Relaxed point defects in ZnAlSbTe (R3m)

Each is one defect in a periodic cell, named by the atoms that it adds and removes. Nearby atoms may have rearranged, and its site needn't be the most stable one. Unless it was free, the lattice is the bulk crystal's, which may come from another functional.

La in place of one Zn atom (Al12LaSb12Te12Zn11, charge +1), relaxed in r2SCAN+rVV10:
48
Lattice="-8.6607 2.5001 -7.0657 -2.1652 -8.7504 -7.0657 -10.8258 1.2501 7.0657" pbc="T T T"
Sb -10.986 -6.178 -11.266
Al -10.884 -3.645 -10.591
Te -8.813 -0.403 -8.157
Te -6.401 -3.916 -8.079
Te -10.844 -3.797 -7.951
Te -15.018 -3.67 -8.024
Te -4.037 -7.702 -7.936
Zn -6.55 -1.507 -7.16
Zn -4.252 -5.216 -7.098
Zn -8.619 -4.969 -7.115
Zn -17.112 -4.858 -7.124
Zn -12.984 -5.045 -7.032
Zn -11.043 -1.346 -7.023
Sb -17.381 -5.021 -4.473
Sb -4.381 -4.968 -4.499
Sb -8.647 -4.941 -4.531
Sb -19.534 -1.27 -4.531
Sb -15.199 -1.223 -4.478
Sb -6.567 -1.167 -4.511
Sb -13.078 -4.975 -4.441
Sb -10.9 -1.214 -4.442
Sb -13.029 2.52 -4.45
Al -10.833 -6.172 -3.734
Al -17.359 -2.485 -3.663
Al -6.521 -6.226 -3.616
Al -13.045 -2.477 -3.59
Al -8.72 -2.456 -3.634
Al -4.397 -2.47 -3.628
Al -15.211 1.282 -3.632
Al -15.187 -6.27 -3.489
Al -10.945 1.241 -3.473
Al -6.591 1.312 -3.393
Te -10.501 -5.918 -1.128
Te -4.384 -2.451 -0.966
Te -8.632 -2.382 -0.974
Te -13.06 -2.467 -0.94
Te -15.241 1.305 -0.947
Te -10.9 1.221 -0.844
Te -6.408 1.238 -0.808
Zn -6.53 -3.676 -0.007
Zn -10.824 -3.524 -0.041
Zn -13.087 -0.005 0.043
Zn -4.131 0.021 0.013
Zn -8.66 0.054 0.02
La -18.052 2.943 0.409
Sb -13.061 0.02 2.62
Sb -8.716 0.037 2.617
Al -10.882 -1.274 3.359

La in place of one Zn atom (Al12LaSb12Te12Zn11, charge -1, atomic moments summing to 0.9 μB), loosely relaxed in r2SCAN+rVV10:
48
Lattice="-8.6607 2.5001 -7.0657 -2.1652 -8.7504 -7.0657 -10.8258 1.2501 7.0657" pbc="T T T"
Sb -11.005 -6.2 -11.413
Al -10.89 -3.726 -10.614
Te -6.459 -3.834 -8.055
Te -8.93 -0.201 -8.136
Te -4.114 -7.64 -7.967
Te -10.873 -3.776 -7.966
Te -15.061 -3.65 -8.047
Zn -4.321 -5.172 -7.117
Zn -13.016 -5.026 -7.06
Zn -8.658 -4.951 -7.099
Zn -17.143 -4.835 -7.108
Zn -6.638 -1.427 -7.144
Zn -11.033 -1.307 -7.049
Sb -13.068 -4.977 -4.47
Sb -8.681 -4.95 -4.51
Sb -4.358 -4.962 -4.502
Sb -19.559 -1.274 -4.513
Sb -15.209 -1.206 -4.491
Sb -13.034 2.534 -4.498
Sb -17.347 -4.97 -4.401
Sb -10.91 -1.208 -4.449
Sb -6.606 -1.235 -4.404
Al -10.852 -6.191 -3.698
Al -15.207 1.305 -3.675
Al -6.517 -6.213 -3.648
Al -17.363 -2.451 -3.641
Al -13.054 -2.475 -3.606
Al -8.753 -2.475 -3.59
Al -4.404 -2.468 -3.617
Al -15.195 -6.238 -3.507
Al -10.931 1.275 -3.514
Al -6.612 1.315 -3.46
Te -10.665 -6.006 -1.1
Te -4.421 -2.436 -0.954
Te -15.097 1.308 -1.044
Te -13.067 -2.476 -0.948
Te -8.706 -2.403 -0.931
Te -10.883 1.238 -0.876
Te -6.463 1.271 -0.846
Zn -6.565 -3.667 -0.023
Zn -10.864 -3.626 -0.032
Zn -13.054 -0.002 0.013
Zn -8.675 0.064 0.024
Zn -4.191 0.08 -0.042
La -17.686 2.679 0.568
Sb -13.076 0.037 2.595
Sb -8.759 0.02 2.618
Al -10.931 -1.283 3.402

La in place of one Zn atom (Al12LaSb12Te12Zn11, charge -3), loosely relaxed in r2SCAN+rVV10:
48
Lattice="-8.6607 2.5001 -7.0657 -2.1652 -8.7504 -7.0657 -10.8258 1.2501 7.0657" pbc="T T T"
Sb -10.869 -6.158 -11.496
Al -11.004 -3.763 -10.286
Te -6.761 -3.715 -8.264
Te -4.475 -7.864 -7.988
Te -15.211 -3.822 -7.967
Te -8.632 0.25 -7.923
Te -10.912 -3.714 -7.692
Zn -6.677 -1.319 -7.182
Zn -8.662 -5.022 -7.074
Zn -15.092 -1.276 -7.077
Zn -10.69 -1.097 -7.11
Zn -17.311 -5.225 -7.024
Zn -13.088 -4.986 -6.903
Sb -6.515 -1.27 -4.556
Sb -4.404 -5.06 -4.453
Sb -8.674 -5.035 -4.481
Sb -15.156 -1.298 -4.46
Sb -10.808 -1.188 -4.517
Sb -17.399 -5.094 -4.431
Sb -13.051 2.449 -4.446
Sb -13.08 -5.01 -4.308
Sb -19.803 -1.177 -4.285
Al -17.512 -2.475 -4.09
Al -10.84 -6.323 -3.689
Al -8.659 -2.503 -3.655
Al -4.352 -2.528 -3.657
Al -6.531 -6.299 -3.575
Al -12.944 -2.44 -3.56
Al -15.202 1.192 -3.6
Al -6.606 1.219 -3.604
Al -10.815 1.296 -3.57
Al -15.265 -6.301 -3.485
Te -10.715 -6.515 -1.103
Te -12.256 -2.254 -1.083
Te -4.308 -2.573 -0.999
Te -8.522 -2.518 -1.029
Te -15.194 1.069 -0.963
Te -6.578 1.221 -0.938
Te -10.813 1.345 -0.898
Zn -15.336 -3.537 -0.411
Zn -8.708 -0.081 -0.05
Zn -4.499 -0.107 0.011
Zn -12.965 0.002 -0.039
La -12.995 -4.908 0.393
Zn -9.242 -4.76 0.483
Sb -8.723 -0.095 2.551
Sb -13.022 0.008 2.56
Al -10.908 -1.219 3.605

La in place of one Zn atom (Al12LaSb12Te12Zn11, charge -2, atomic moments summing to 0.4 μB), loosely relaxed in r2SCAN+rVV10:
48
Lattice="-8.6607 2.5001 -7.0657 -2.1652 -8.7504 -7.0657 -10.8258 1.2501 7.0657" pbc="T T T"
Sb -10.879 -6.269 -11.411
Al -10.903 -3.775 -10.356
Te -6.588 -3.691 -8.174
Te -4.444 -7.52 -8.029
Te -15.132 -3.754 -8.03
Te -10.878 -3.74 -7.769
Te -8.705 0.262 -7.846
Zn -4.56 -4.922 -7.158
Zn -6.654 -1.234 -7.156
Zn -17.251 -5.098 -7.091
Zn -8.599 -4.99 -7.118
Zn -10.752 -1.151 -7.088
Zn -13.062 -5.044 -7.009
Zn -17.973 -2.328 -6.504
Sb -15.127 -1.255 -4.554
Sb -17.392 -5.063 -4.477
Sb -8.661 -5.016 -4.528
Sb -6.497 -1.272 -4.536
Sb -10.833 -1.23 -4.477
Sb -13.031 2.472 -4.475
Sb -13.045 -5.04 -4.424
Sb -4.358 -5.023 -4.437
Sb -19.662 -1.131 -4.206
Al -17.402 -2.463 -3.976
Al -10.817 -6.341 -3.79
Al -12.995 -2.498 -3.651
Al -8.656 -2.506 -3.656
Al -15.236 -6.26 -3.585
Al -6.528 -6.278 -3.626
Al -4.329 -2.486 -3.628
Al -15.185 1.214 -3.621
Al -6.547 1.199 -3.578
Al -10.87 1.248 -3.546
Te -10.702 -6.591 -1.228
Te -13.058 -2.456 -1.026
Te -8.732 -2.541 -1.034
Te -4.314 -2.501 -0.982
Te -15.191 1.156 -0.974
Te -10.877 1.225 -0.9
Te -6.551 1.23 -0.925
Zn -6.543 -3.696 -0.09
Zn -8.701 -0.109 -0.076
Zn -13.045 -0.03 -0.009
Zn -4.398 -0.017 -0.017
La -12.694 -5.131 0.604
Sb -8.719 -0.116 2.519
Sb -12.995 0.004 2.584
Al -10.883 -1.172 3.68

La in place of one Zn atom (Al12LaSb12Te12Zn11, atomic moments summing to 0.4 μB), loosely relaxed in r2SCAN+rVV10:
48
Lattice="-8.6607 2.5001 -7.0657 -2.1652 -8.7504 -7.0657 -10.8258 1.2501 7.0657" pbc="T T T"
Sb -11.043 -6.194 -11.308
Al -10.878 -3.69 -10.599
Te -6.417 -3.905 -8.076
Te -8.782 -0.291 -8.129
Te -10.833 -3.78 -7.954
Te -15.014 -3.676 -8.037
Te -4.067 -7.679 -7.929
Zn -4.269 -5.2 -7.104
Zn -8.627 -4.989 -7.121
Zn -17.109 -4.823 -7.076
Zn -6.573 -1.517 -7.141
Zn -12.971 -5.041 -7.047
Zn -10.97 -1.317 -7.032
Sb -13.061 -4.98 -4.457
Sb -8.645 -4.953 -4.537
Sb -4.354 -4.964 -4.497
Sb -19.531 -1.282 -4.52
Sb -15.184 -1.21 -4.486
Sb -6.569 -1.209 -4.476
Sb -13.047 2.519 -4.457
Sb -17.322 -5.002 -4.409
Sb -10.89 -1.216 -4.44
Al -10.829 -6.178 -3.734
Al -17.336 -2.471 -3.661
Al -6.505 -6.222 -3.633
Al -13.035 -2.483 -3.596
Al -8.719 -2.477 -3.622
Al -4.389 -2.473 -3.613
Al -15.226 1.289 -3.639
Al -15.162 -6.263 -3.475
Al -10.966 1.247 -3.47
Al -6.6 1.335 -3.468
Te -10.55 -5.964 -1.139
Te -4.363 -2.453 -0.952
Te -8.636 -2.403 -0.961
Te -15.223 1.284 -0.962
Te -13.042 -2.479 -0.94
Te -6.431 1.233 -0.854
Te -10.903 1.217 -0.842
Zn -6.513 -3.684 -0.018
Zn -10.816 -3.592 -0.039
Zn -13.092 -0.011 0.043
Zn -8.658 0.049 0.013
Zn -4.161 0.047 0
La -17.811 2.855 0.571
Sb -13.058 0.024 2.623
Sb -8.738 0.03 2.607
Al -10.89 -1.286 3.382

La in place of one Zn atom (Al12LaSb12Te12Zn11, charge +1), relaxed in HSE06:
48
Lattice="-8.6607 2.5001 -7.0657 -2.1652 -8.7504 -7.0657 -10.8258 1.2501 7.0657" pbc="T T T"
Sb -10.967 -6.186 -11.243
Al -10.88 -3.648 -10.598
Te -8.799 -0.407 -8.162
Te -6.403 -3.92 -8.088
Te -10.842 -3.785 -7.964
Te -15.026 -3.669 -8.036
Te -4.027 -7.711 -7.945
Zn -6.542 -1.516 -7.151
Zn -4.251 -5.223 -7.094
Zn -8.626 -4.97 -7.111
Zn -17.112 -4.859 -7.117
Zn -12.984 -5.042 -7.038
Zn -11.044 -1.338 -7.014
Sb -17.396 -5.024 -4.468
Sb -4.378 -4.97 -4.489
Sb -8.647 -4.94 -4.52
Sb -19.529 -1.269 -4.517
Sb -15.197 -1.219 -4.467
Sb -6.567 -1.159 -4.501
Sb -13.072 -4.976 -4.438
Sb -10.897 -1.217 -4.429
Sb -13.027 2.519 -4.435
Al -10.83 -6.175 -3.74
Al -17.354 -2.49 -3.667
Al -6.52 -6.224 -3.622
Al -13.045 -2.478 -3.593
Al -8.713 -2.453 -3.634
Al -4.393 -2.466 -3.637
Al -15.21 1.284 -3.623
Al -15.188 -6.263 -3.496
Al -10.939 1.242 -3.482
Al -6.58 1.307 -3.393
Te -10.5 -5.93 -1.135
Te -8.635 -2.394 -0.981
Te -4.382 -2.446 -0.982
Te -13.063 -2.465 -0.949
Te -10.906 1.221 -0.858
Te -15.264 1.318 -0.945
Te -6.407 1.231 -0.812
Zn -6.524 -3.675 -0.004
Zn -10.83 -3.534 -0.034
Zn -13.098 0.004 0.038
Zn -4.127 0.019 0.022
Zn -8.668 0.051 0.015
La -18.093 2.965 0.4
Sb -13.058 0.025 2.623
Sb -8.714 0.034 2.62
Al -10.88 -1.271 3.356

La in place of one Zn atom (Al12LaSb12Te12Zn11, atomic moments summing to 0.4 μB), relaxed in HSE06:
48
Lattice="-8.6607 2.5001 -7.0657 -2.1652 -8.7504 -7.0657 -10.8258 1.2501 7.0657" pbc="T T T"
Sb -11.025 -6.2 -11.292
Al -10.876 -3.694 -10.604
Te -6.414 -3.914 -8.088
Te -15.014 -3.667 -8.052
Te -8.767 -0.271 -8.129
Te -10.832 -3.77 -7.965
Te -4.06 -7.688 -7.945
Zn -4.261 -5.21 -7.101
Zn -8.632 -4.99 -7.116
Zn -17.1 -4.822 -7.084
Zn -6.579 -1.529 -7.138
Zn -12.973 -5.038 -7.049
Zn -10.958 -1.306 -7.029
Sb -13.064 -4.984 -4.451
Sb -8.65 -4.952 -4.523
Sb -4.354 -4.964 -4.488
Sb -19.531 -1.278 -4.507
Sb -15.184 -1.21 -4.47
Sb -6.568 -1.197 -4.475
Sb -17.34 -5.004 -4.419
Sb -10.889 -1.212 -4.429
Sb -13.046 2.516 -4.446
Al -10.832 -6.182 -3.732
Al -17.338 -2.474 -3.667
Al -6.505 -6.222 -3.641
Al -13.034 -2.485 -3.601
Al -8.715 -2.47 -3.627
Al -4.386 -2.466 -3.618
Al -15.228 1.291 -3.63
Al -15.172 -6.259 -3.482
Al -10.958 1.251 -3.478
Al -6.599 1.33 -3.455
Te -10.552 -5.988 -1.142
Te -13.043 -2.476 -0.952
Te -8.64 -2.414 -0.974
Te -4.358 -2.45 -0.964
Te -15.245 1.294 -0.958
Te -10.908 1.217 -0.854
Te -6.43 1.23 -0.853
Zn -6.508 -3.678 -0.01
Zn -10.821 -3.607 -0.036
Zn -13.099 -0.004 0.041
Zn -8.665 0.042 0.008
Zn -4.157 0.047 0.002
La -17.825 2.858 0.583
Sb -13.054 0.027 2.629
Sb -8.736 0.029 2.611
Al -10.887 -1.281 3.387

La in place of one Zn atom (Al12LaSb12Te12Zn11, charge -1, atomic moments summing to 0.8 μB), relaxed in HSE06:
48
Lattice="-8.6607 2.5001 -7.0657 -2.1652 -8.7504 -7.0657 -10.8258 1.2501 7.0657" pbc="T T T"
Sb -10.988 -6.207 -11.411
Al -10.889 -3.733 -10.625
Te -6.462 -3.852 -8.075
Te -15.047 -3.646 -8.061
Te -8.907 -0.177 -8.132
Te -4.103 -7.643 -7.979
Te -10.873 -3.762 -7.981
Zn -4.316 -5.177 -7.113
Zn -13.007 -5.028 -7.055
Zn -8.667 -4.954 -7.098
Zn -17.132 -4.83 -7.114
Zn -6.651 -1.45 -7.138
Zn -11.02 -1.291 -7.049
Sb -13.068 -4.982 -4.457
Sb -4.36 -4.964 -4.49
Sb -8.683 -4.947 -4.502
Sb -19.561 -1.272 -4.504
Sb -15.21 -1.203 -4.476
Sb -13.032 2.529 -4.482
Sb -17.368 -4.979 -4.413
Sb -10.91 -1.206 -4.442
Sb -6.602 -1.213 -4.402
Al -10.849 -6.194 -3.695
Al -6.52 -6.214 -3.653
Al -17.366 -2.458 -3.655
Al -15.21 1.309 -3.662
Al -13.053 -2.477 -3.611
Al -8.747 -2.466 -3.601
Al -4.402 -2.463 -3.625
Al -15.205 -6.233 -3.512
Al -10.92 1.277 -3.521
Al -6.615 1.319 -3.445
Te -10.667 -6.028 -1.102
Te -13.068 -2.471 -0.96
Te -4.419 -2.433 -0.968
Te -15.136 1.319 -1.033
Te -8.711 -2.412 -0.947
Te -10.89 1.234 -0.887
Te -6.455 1.266 -0.843
Zn -6.563 -3.664 -0.017
Zn -10.873 -3.645 -0.031
Zn -13.073 0.008 0.012
Zn -8.677 0.058 0.021
Zn -4.178 0.078 -0.033
La -17.685 2.684 0.588
Sb -13.075 0.041 2.602
Sb -8.759 0.019 2.625
Al -10.93 -1.279 3.408

La in place of one Zn atom (Al12LaSb12Te12Zn11, charge -2, atomic moments summing to 0.4 μB), relaxed in HSE06:
48
Lattice="-8.6607 2.5001 -7.0657 -2.1652 -8.7504 -7.0657 -10.8258 1.2501 7.0657" pbc="T T T"
Sb -10.874 -6.25 -11.412
Al -10.905 -3.782 -10.332
Te -6.593 -3.687 -8.195
Te -4.42 -7.521 -8.028
Te -15.144 -3.752 -8.046
Te -8.696 0.293 -7.864
Te -10.884 -3.736 -7.751
Zn -4.577 -4.92 -7.165
Zn -6.665 -1.232 -7.158
Zn -17.261 -5.113 -7.09
Zn -8.599 -4.995 -7.119
Zn -10.735 -1.14 -7.084
Zn -13.071 -5.043 -7.008
Zn -17.976 -2.315 -6.532
Sb -17.392 -5.066 -4.471
Sb -8.667 -5.017 -4.521
Sb -6.498 -1.259 -4.531
Sb -15.127 -1.25 -4.532
Sb -10.831 -1.227 -4.467
Sb -13.025 2.477 -4.466
Sb -13.04 -5.036 -4.414
Sb -4.337 -5.03 -4.436
Sb -19.686 -1.168 -4.218
Al -17.406 -2.466 -3.999
Al -10.82 -6.338 -3.768
Al -8.652 -2.502 -3.667
Al -15.231 -6.263 -3.581
Al -6.522 -6.272 -3.636
Al -12.993 -2.495 -3.641
Al -4.33 -2.487 -3.637
Al -15.182 1.221 -3.623
Al -6.552 1.211 -3.583
Al -10.86 1.257 -3.555
Te -10.73 -6.599 -1.21
Te -8.712 -2.532 -1.054
Te -13.054 -2.477 -1.019
Te -4.307 -2.499 -0.993
Te -15.197 1.149 -0.985
Te -10.879 1.22 -0.91
Te -6.547 1.227 -0.935
Zn -6.529 -3.694 -0.078
Zn -8.704 -0.108 -0.064
Zn -13.045 -0.042 -0.007
Zn -4.387 -0.014 -0.014
La -12.709 -5.143 0.613
Sb -8.724 -0.11 2.54
Sb -12.993 -0.001 2.594
Al -10.887 -1.202 3.668

La in place of one Zn atom (Al12LaSb12Te12Zn11, charge -3), relaxed in HSE06:
48
Lattice="-8.6607 2.5001 -7.0657 -2.1652 -8.7504 -7.0657 -10.8258 1.2501 7.0657" pbc="T T T"
Sb -10.877 -6.139 -11.503
Al -10.992 -3.774 -10.264
Te -6.774 -3.703 -8.294
Te -4.451 -7.864 -7.993
Te -15.219 -3.82 -7.975
Te -8.627 0.296 -7.938
Te -10.903 -3.711 -7.677
Zn -6.692 -1.309 -7.183
Zn -8.649 -5.03 -7.071
Zn -15.083 -1.275 -7.065
Zn -10.668 -1.083 -7.111
Zn -17.335 -5.223 -7.029
Zn -13.088 -4.994 -6.91
Sb -8.676 -5.036 -4.468
Sb -6.507 -1.258 -4.549
Sb -10.805 -1.188 -4.51
Sb -17.406 -5.096 -4.43
Sb -4.372 -5.079 -4.424
Sb -15.142 -1.3 -4.443
Sb -13.044 2.456 -4.437
Sb -13.078 -5.012 -4.307
Sb -19.813 -1.202 -4.279
Al -17.507 -2.476 -4.134
Al -10.843 -6.321 -3.674
Al -8.653 -2.499 -3.665
Al -4.35 -2.537 -3.659
Al -6.523 -6.293 -3.579
Al -15.198 1.195 -3.606
Al -6.618 1.232 -3.612
Al -10.807 1.301 -3.578
Al -15.266 -6.301 -3.488
Al -12.932 -2.446 -3.542
Te -10.76 -6.505 -1.089
Te -12.208 -2.297 -1.073
Te -4.296 -2.567 -1.001
Te -8.517 -2.509 -1.047
Te -15.2 1.07 -0.972
Te -6.581 1.215 -0.95
Te -10.83 1.327 -0.91
Zn -15.355 -3.525 -0.417
Zn -8.723 -0.081 -0.039
Zn -4.486 -0.101 0.011
Zn -12.977 -0.042 -0.042
La -13.013 -4.91 0.423
Zn -9.267 -4.736 0.445
Sb -8.73 -0.093 2.572
Sb -13.023 0.004 2.567
Al -10.916 -1.238 3.602

W in place of one Al atom (Al11Sb12Te12WZn12, charge +3), loosely relaxed in r2SCAN+rVV10:
48
Lattice="-8.6607 2.5001 -7.0657 -2.1652 -8.7504 -7.0657 -10.8258 1.2501 7.0657" pbc="T T T"
Sb -10.777 -6.228 -11.5
Al -10.861 -3.728 -10.652
Te -4.32 -7.499 -8.002
Te -6.508 -3.761 -7.982
Te -15.14 -3.742 -7.96
Te -10.808 -3.723 -7.983
Te -8.649 -0.006 -8.005
Zn -12.952 -5.006 -7.182
Zn -17.238 -5.075 -7.067
Zn -8.668 -5.005 -7.144
Zn -4.348 -5.013 -7.08
Zn -6.508 -1.266 -7.08
Zn -10.827 -1.229 -7.076
Zn -8.755 2.436 -7.024
Sb -12.889 -5.077 -4.475
Sb -17.308 -5.021 -4.466
Sb -4.357 -4.988 -4.479
Sb -15.217 -1.291 -4.482
Sb -6.493 -1.279 -4.479
Sb -19.495 -1.241 -4.463
Sb -10.825 -1.23 -4.475
Sb -12.971 2.487 -4.481
Sb -8.68 -5.01 -4.425
Al -15.176 -6.318 -3.579
Al -6.446 -6.314 -3.551
Al -17.368 -2.533 -3.58
Al -4.338 -2.508 -3.572
Al -13 -2.437 -3.589
Al -15.099 1.202 -3.59
Al -6.487 1.206 -3.583
Al -10.797 1.266 -3.602
W -10.782 -6.234 -3.477
Al -8.684 -2.425 -3.549
Te -10.829 -6.255 -0.874
Te -13.02 -2.509 -0.948
Te -8.646 -2.496 -0.891
Te -4.32 -2.497 -0.924
Te -15.17 1.223 -0.95
Te -6.465 1.249 -0.913
Te -10.817 1.251 -0.927
Zn -12.997 -0.008 -0.057
Zn -8.645 0.026 -0.11
Zn -10.851 -3.655 0.002
Zn -6.47 -3.738 -0.008
Zn -4.313 -0.014 -0.017
Sb -13.011 -0.017 2.547
Sb -8.669 0.119 2.596
Al -10.887 -1.244 3.482

W in place of one Al atom (Al11Sb12Te12WZn12, charge +1, atomic moments summing to 1.7 μB), loosely relaxed in r2SCAN+rVV10:
48
Lattice="-8.6607 2.5001 -7.0657 -2.1652 -8.7504 -7.0657 -10.8258 1.2501 7.0657" pbc="T T T"
Sb -10.812 -6.245 -11.505
Al -10.829 -3.737 -10.666
Te -4.33 -7.505 -8.003
Te -15.142 -3.753 -7.978
Te -6.504 -3.76 -7.997
Te -10.815 -3.741 -8.002
Te -8.658 -0.003 -8.002
Zn -17.264 -5.054 -7.05
Zn -12.962 -5.017 -7.119
Zn -8.668 -5.011 -7.114
Zn -4.34 -5.01 -7.077
Zn -6.502 -1.262 -7.078
Zn -15.149 -1.248 -7.066
Zn -10.828 -1.245 -7.07
Zn -8.726 2.46 -7.035
Sb -17.3 -5.011 -4.452
Sb -12.948 -5.04 -4.476
Sb -8.642 -4.994 -4.464
Sb -4.336 -4.999 -4.474
Sb -15.169 -1.261 -4.468
Sb -6.494 -1.263 -4.474
Sb -19.48 -1.231 -4.452
Sb -10.832 -1.245 -4.468
Sb -12.988 2.487 -4.471
Al -15.147 -6.293 -3.592
Al -6.466 -6.284 -3.576
Al -17.326 -2.507 -3.598
Al -12.992 -2.493 -3.608
Al -8.672 -2.464 -3.577
Al -4.341 -2.511 -3.588
Al -15.147 1.24 -3.607
Al -6.484 1.233 -3.603
Al -10.821 1.25 -3.606
W -10.782 -6.23 -3.47
Te -13.005 -2.512 -0.951
Te -8.651 -2.491 -0.915
Te -4.328 -2.503 -0.933
Te -15.163 1.233 -0.95
Te -10.836 1.242 -0.945
Te -6.481 1.247 -0.939
Te -10.822 -6.251 -0.827
Zn -8.66 0.026 -0.058
Zn -10.835 -3.678 0.016
Zn -13.002 -0.019 -0.028
Zn -4.328 -0.009 -0.008
Sb -13.012 -0.018 2.576
Sb -8.669 0.05 2.586
Al -10.852 -1.227 3.475

W in place of one Al atom (Al11Sb12Te12WZn12, charge -1), loosely relaxed in r2SCAN+rVV10:
48
Lattice="-8.6607 2.5001 -7.0657 -2.1652 -8.7504 -7.0657 -10.8258 1.2501 7.0657" pbc="T T T"
Sb -10.845 -6.284 -11.503
Al -10.817 -3.775 -10.667
Te -4.327 -7.521 -8.007
Te -15.157 -3.766 -8.015
Te -10.824 -3.766 -8.014
Te -6.493 -3.765 -8.012
Te -8.664 -0.008 -8.007
Zn -17.311 -5.02 -7.062
Zn -12.998 -5.008 -7.07
Zn -8.654 -5.008 -7.062
Zn -10.824 -1.266 -7.07
Zn -8.668 2.486 -7.04
Sb -8.712 -5.053 -4.455
Sb -17.32 -5.018 -4.457
Sb -12.951 -5.03 -4.459
Sb -4.312 -5.009 -4.472
Sb -19.483 -1.272 -4.457
Sb -15.148 -1.265 -4.48
Sb -10.816 -1.266 -4.462
Sb -6.479 -1.262 -4.473
Sb -12.983 2.489 -4.462
Al -15.144 -6.263 -3.613
Al -6.495 -6.242 -3.624
Al -17.306 -2.512 -3.614
Al -12.985 -2.521 -3.628
Al -8.639 -2.537 -3.626
Al -4.317 -2.511 -3.604
Al -15.153 1.236 -3.627
Al -10.842 1.222 -3.586
Al -6.493 1.237 -3.601
W -10.83 -6.276 -3.508
Te -12.988 -2.519 -0.956
Te -8.663 -2.52 -0.95
Te -15.152 1.233 -0.955
Te -10.828 -6.27 -0.885
Te -4.329 -2.514 -0.941
Te -10.833 1.23 -0.931
Te -6.495 1.238 -0.947
Zn -15.153 -3.768 -0.016
Zn -10.825 -3.757 0.005
Zn -6.505 -3.77 -0.016
Zn -17.322 -0.01 -0.017
Zn -13.002 -0.028 -0.01
Zn -8.659 -0.025 -0.01
Zn -4.332 -0.01 -0.004
Sb -12.99 -0.02 2.595
Sb -8.65 0.013 2.602
Al -10.815 -1.265 3.452

W in place of one Al atom (Al11Sb12Te12WZn12, charge -3, atomic moments summing to 1.3 μB), loosely relaxed in r2SCAN+rVV10:
48
Lattice="-8.6607 2.5001 -7.0657 -2.1652 -8.7504 -7.0657 -10.8258 1.2501 7.0657" pbc="T T T"
Sb -10.858 -6.272 -11.5
Al -10.824 -3.772 -10.634
Te -15.198 -3.75 -8.053
Te -4.313 -7.513 -8
Te -10.843 -3.765 -7.988
Te -6.484 -3.753 -8.001
Te -8.654 0.019 -7.993
Zn -13.059 -4.981 -7.071
Zn -15.182 -1.274 -7.068
Zn -10.819 -1.248 -7.061
Zn -21.575 -4.954 -7.043
Zn -17.357 -4.967 -7.015
Zn -8.644 -4.995 -6.992
Sb -12.993 -4.962 -4.489
Sb -4.286 -4.973 -4.471
Sb -10.79 -1.257 -4.451
Sb -15.141 -1.248 -4.462
Sb -6.446 -1.237 -4.467
Sb -12.976 2.534 -4.452
Sb -8.814 -5.094 -4.405
Sb -17.353 -5.007 -4.407
Sb -19.506 -1.269 -4.405
Al -6.525 -6.16 -3.673
Al -8.598 -2.578 -3.674
W -10.943 -6.328 -3.567
Al -15.133 -6.207 -3.616
Al -17.303 -2.489 -3.606
Al -12.97 -2.504 -3.633
Al -4.269 -2.471 -3.609
Al -10.848 1.236 -3.583
Al -15.14 1.261 -3.635
Al -6.512 1.254 -3.571
Te -10.784 -6.234 -0.951
Te -12.957 -2.509 -0.951
Te -8.67 -2.544 -0.988
Te -15.14 1.27 -0.953
Te -4.332 -2.501 -0.941
Te -10.837 1.242 -0.922
Te -6.518 1.236 -0.925
Zn -15.124 -3.751 -0.016
Zn -8.679 -0.077 -0.008
Zn -17.299 0.013 -0.013
Zn -13.009 -0.019 0.007
Zn -4.328 0.008 0.005
Zn -10.802 -3.807 0.052
Sb -12.951 0.023 2.614
Sb -8.621 -0.035 2.573
Al -10.777 -1.247 3.454

W in place of one Al atom (Al11Sb12Te12WZn12, charge -2, atomic moments summing to 0.6 μB), loosely relaxed in r2SCAN+rVV10:
48
Lattice="-8.6607 2.5001 -7.0657 -2.1652 -8.7504 -7.0657 -10.8258 1.2501 7.0657" pbc="T T T"
Sb -10.847 -6.266 -11.52
Al -10.826 -3.759 -10.672
Te -4.321 -7.507 -8.01
Te -15.178 -3.755 -8.043
Te -10.831 -3.748 -8.023
Te -6.488 -3.747 -8.019
Te -8.66 0.017 -8.009
Zn -21.603 -4.968 -7.06
Zn -17.371 -4.964 -7.077
Zn -13.019 -4.974 -7.069
Zn -8.651 -4.985 -7.053
Zn -10.823 -1.244 -7.072
Sb -8.789 -5.074 -4.463
Sb -17.332 -4.987 -4.47
Sb -12.964 -4.966 -4.466
Sb -4.316 -4.984 -4.471
Sb -19.493 -1.264 -4.453
Sb -10.812 -1.255 -4.465
Sb -15.142 -1.249 -4.479
Sb -6.473 -1.242 -4.478
Sb -12.978 2.518 -4.467
Al -6.533 -6.195 -3.66
Al -8.632 -2.561 -3.67
W -10.898 -6.348 -3.613
Al -15.146 -6.21 -3.622
Al -17.304 -2.485 -3.621
Al -12.987 -2.497 -3.629
Al -4.299 -2.479 -3.617
Al -15.126 1.241 -3.625
Al -10.84 1.238 -3.597
Al -6.492 1.259 -3.612
Te -10.828 -6.233 -0.99
Te -12.983 -2.504 -0.954
Te -8.669 -2.532 -0.987
Te -4.333 -2.497 -0.951
Te -15.149 1.264 -0.953
Te -6.496 1.252 -0.96
Te -10.827 1.248 -0.935
Zn -15.15 -3.753 -0.015
Zn -10.829 -3.788 0.005
Zn -6.513 -3.766 -0.019
Zn -17.317 0.01 -0.022
Zn -13.001 -0.009 -0.007
Zn -8.651 -0.047 -0.04
Zn -4.329 0.008 -0.007
Sb -8.607 -0.069 2.564
Sb -12.972 0.017 2.601
Al -10.8 -1.26 3.447
